Relaxed surfaces of WIr2 (Cmcm)

Miller indices refer to the conventional cell with roughly a = 8.3 Å, b = 4.8 Å, c = 4.4 Å. A slab's termination, or an adsorbate's site, needn't be the most stable one. Unless it was free, the lattice is the bulk crystal's, which may come from another functional.

A (001) slab (16 Ir and 8 W atoms), relaxed in r2SCAN:
24
Lattice="4.8081 0 0 -2.3654 4.186 0 0 0 30.0066" pbc="T T F"
W 0.414 0.71 7.444
Ir 2.839 2.121 7.426
Ir 0.45 3.515 7.426
Ir 2.018 0.704 9.528
Ir -0.38 2.103 9.528
W 2.036 3.489 9.542
W 0.426 0.73 11.738
Ir 2.84 2.063 11.728
Ir 0.399 3.488 11.728
Ir 2.036 0.698 13.917
Ir -0.394 2.116 13.917
W 2.02 3.462 13.906
W 0.422 0.724 16.101
Ir 2.836 2.07 16.09
Ir 0.407 3.488 16.09
Ir 2.044 0.698 18.278
Ir -0.397 2.123 18.278
W 2.017 3.456 18.268
W 0.407 0.697 20.465
Ir 2.823 2.083 20.479
Ir 0.425 3.482 20.479
Ir 1.993 0.671 22.58
Ir -0.396 2.065 22.58
W 2.028 3.476 22.563

A (010) slab (20 Ir and 10 W atoms), relaxed in r2SCAN:
30
Lattice="4.3619 0 0 0 8.3055 0 0 0 25.2786" pbc="T T F"
Ir 1.09 2.831 7.512
Ir 1.09 5.475 7.512
W 1.09 0 7.609
Ir 3.271 1.379 8.185
W 3.271 4.153 8.181
Ir 3.271 6.927 8.185
Ir 1.09 1.388 9.808
Ir 1.09 6.917 9.808
W 1.09 4.153 9.878
W 3.271 0 10.559
Ir 3.271 2.772 10.615
Ir 3.271 5.534 10.615
Ir 1.09 2.749 12.236
Ir 1.09 5.556 12.236
W 1.09 0 12.289
Ir 3.271 1.404 13.043
W 3.271 4.153 12.989
Ir 3.271 6.902 13.043
Ir 1.09 1.381 14.663
W 1.09 4.153 14.72
Ir 1.09 6.924 14.663
W 3.271 0 15.401
Ir 3.271 2.764 15.47
Ir 3.271 5.541 15.47
W 1.09 0 17.098
Ir 1.09 2.774 17.093
Ir 1.09 5.531 17.093
W 3.271 4.153 17.67
Ir 3.271 1.322 17.767
Ir 3.271 6.984 17.767

A (311) slab (20 Ir and 10 W atoms), relaxed in r2SCAN:
30
Lattice="6.4918 0 0 1.1216 6.4232 0 0 0 23.5664" pbc="T T F"
Ir 5.779 0.236 7.503
W 3.903 2.345 7.546
Ir 2.205 4.486 7.46
Ir 1.878 0.601 7.746
Ir 6.545 2.784 7.731
W 4.837 5.013 7.825
Ir 3.943 0.571 9.497
Ir 2.191 2.717 9.478
W 6.896 4.787 9.505
W 6.618 1.015 9.819
Ir 4.823 3.108 9.838
Ir 3.07 5.256 9.833
W 2.218 0.842 11.627
Ir 6.897 3.032 11.619
Ir 5.14 5.164 11.595
Ir 4.883 1.274 11.947
W 3.07 3.464 11.94
Ir 1.27 5.565 11.971
Ir 0.466 1.198 13.729
W 5.163 3.29 13.747
Ir 3.34 5.473 13.734
Ir 3.097 1.589 14.089
Ir 1.345 3.735 14.069
W 6.006 5.942 14.061
W 1.573 5.716 15.741
Ir 5.235 1.522 15.835
Ir 3.411 3.705 15.821
W 1.386 1.961 16.02
Ir 6.001 4.069 16.064
Ir 4.205 6.243 16.106

A (310) slab (20 Ir and 10 W atoms), relaxed in r2SCAN:
30
Lattice="4.3619 0 0 0 8.3724 0 0 0 25.1848" pbc="T T F"
Ir 3.271 2.044 7.476
Ir 3.271 7.732 7.519
W 3.271 4.915 7.553
Ir 1.09 0.628 8.105
Ir 1.09 6.222 8.144
W 1.09 3.386 8.268
W 3.271 0.689 9.764
Ir 3.271 3.466 9.825
Ir 3.271 6.238 9.779
Ir 1.09 4.845 10.54
Ir 1.09 2.074 10.598
W 1.09 7.615 10.603
Ir 3.271 2.006 12.197
W 3.271 4.846 12.18
Ir 3.271 7.63 12.217
Ir 1.09 0.61 12.968
W 1.09 3.393 13.005
Ir 1.09 6.233 12.988
W 3.271 0.624 14.582
Ir 3.271 3.394 14.644
Ir 3.271 6.165 14.587
Ir 1.09 2.001 15.406
Ir 1.09 4.773 15.36
W 1.09 7.551 15.421
W 3.271 4.853 16.917
Ir 3.271 2.017 17.041
Ir 3.271 7.611 17.08
W 1.09 3.324 17.632
Ir 1.09 0.507 17.666
Ir 1.09 6.195 17.709
